Relaxed surfaces of Th2MoN3 (Immm)

Miller indices refer to the conventional cell with roughly a = 4.0 Å, b = 3.5 Å, c = 12.9 Å. A slab's termination, or an adsorbate's site, needn't be the most stable one. Unless it was free, the lattice is the bulk crystal's, which may come from another functional.

A (112) slab (20 Mo, 60 N and 40 Th atoms), relaxed in r2SCAN:
120
Lattice="10.5322 0 0 -0.5514 14.2127 0 0 0 27.7915" pbc="T T F"
Mo 0.03 5.265 8.218
Mo -0.246 12.372 8.218
Th 7.969 7.028 8.638
Th 7.693 14.134 8.638
N 0.358 0.004 8.71
Th 3.326 6.947 8.73
N 0.083 7.11 8.71
Th 3.05 14.054 8.73
N 5.824 0.343 8.889
N 1.621 4.583 8.942
N 5.548 7.449 8.889
N 1.345 11.69 8.942
N 6.966 4.811 9.21
N 6.69 11.918 9.21
N 3.229 1.96 9.533
N 8.424 2.118 9.535
N 2.954 9.066 9.533
N 8.149 9.224 9.535
Th 0.738 2.265 9.573
Th 0.463 9.371 9.573
Th 5.965 2.581 9.66
Th 5.689 9.687 9.66
Mo 8.772 4.292 9.802
Mo 8.496 11.398 9.802
Mo 3.154 4.12 10.182
Mo 2.878 11.227 10.182
N 8.498 6.301 10.949
N 8.222 13.408 10.949
Th 5.851 5.979 11.016
N 3.23 6.3 10.98
Th 5.575 13.085 11.016
N 2.954 13.406 10.98
Th 0.663 5.984 11.054
Th 0.387 13.09 11.054
N 9.951 3.757 11.323
N 9.675 10.863 11.323
N 4.578 3.735 11.491
N 4.302 10.841 11.491
N 0.84 1.168 11.829
N 0.564 8.275 11.829
N 6.124 1.198 11.894
Th 8.728 1.455 11.938
N 5.849 8.305 11.894
Th 8.452 8.561 11.938
Th 3.508 1.433 12
Th 3.232 8.539 12
Mo 0.784 3.214 12.715
Mo 0.508 10.32 12.715
Mo 5.988 3.231 12.814
Mo 5.712 10.337 12.814
Th 8.696 5.063 13.34
Th 8.421 12.169 13.34
Th 3.464 5.074 13.402
Th 3.188 12.18 13.402
N 0.806 5.306 13.501
N 0.53 12.413 13.501
N 6.085 5.327 13.56
N 5.809 12.433 13.56
N 2.282 2.764 13.896
N 7.548 2.764 13.896
N 2.006 9.871 13.896
N 7.272 9.871 13.896
N 9.011 0.202 14.232
N 8.735 7.308 14.232
N 3.757 0.222 14.29
N 3.481 7.329 14.29
Th 1.099 0.455 14.389
Th 0.823 7.561 14.389
Th 6.399 0.466 14.452
Th 6.123 7.572 14.452
Mo 9.107 2.298 14.978
Mo 8.831 9.404 14.978
Mo 3.779 2.315 15.077
Mo 3.504 9.421 15.077
Th 1.055 4.096 15.791
Th 0.78 11.202 15.791
Th 6.367 4.074 15.853
N 8.971 4.33 15.897
Th 6.092 11.18 15.853
N 8.695 11.437 15.897
N 3.723 4.36 15.962
N 3.447 11.467 15.962
N -0.015 1.794 16.301
N -0.291 8.9 16.301
N 5.144 1.772 16.469
N 4.868 8.878 16.469
Th 3.624 6.651 16.738
Th 3.349 13.757 16.738
N 1.058 6.335 16.812
N 6.322 6.334 16.843
Th 8.968 6.656 16.776
N 0.782 13.442 16.812
N 6.046 13.44 16.843
Th 8.693 13.763 16.776
Mo 1.409 1.408 17.609
Mo 1.134 8.515 17.609
Mo 6.323 1.237 17.989
Mo 6.047 8.343 17.989
Th 9.13 2.948 18.131
Th 8.855 10.054 18.131
Th 3.825 3.264 18.219
Th 3.549 10.37 18.219
N 6.671 3.411 18.257
N 1.334 3.569 18.258
N 6.395 10.517 18.257
N 1.058 10.675 18.258
N 8.129 0.717 18.581
N 7.853 7.824 18.581
N 2.942 0.945 18.849
N 2.666 8.052 18.849
N 9.272 5.186 18.902
N 8.996 12.292 18.902
N 4.205 5.525 19.081
Th 0.962 5.688 19.062
N 3.929 12.631 19.081
Th 0.686 12.794 19.062
Th 6.85 5.607 19.153
Th 6.575 12.713 19.153
Mo 4.533 0.263 19.573
Mo 4.257 7.37 19.573
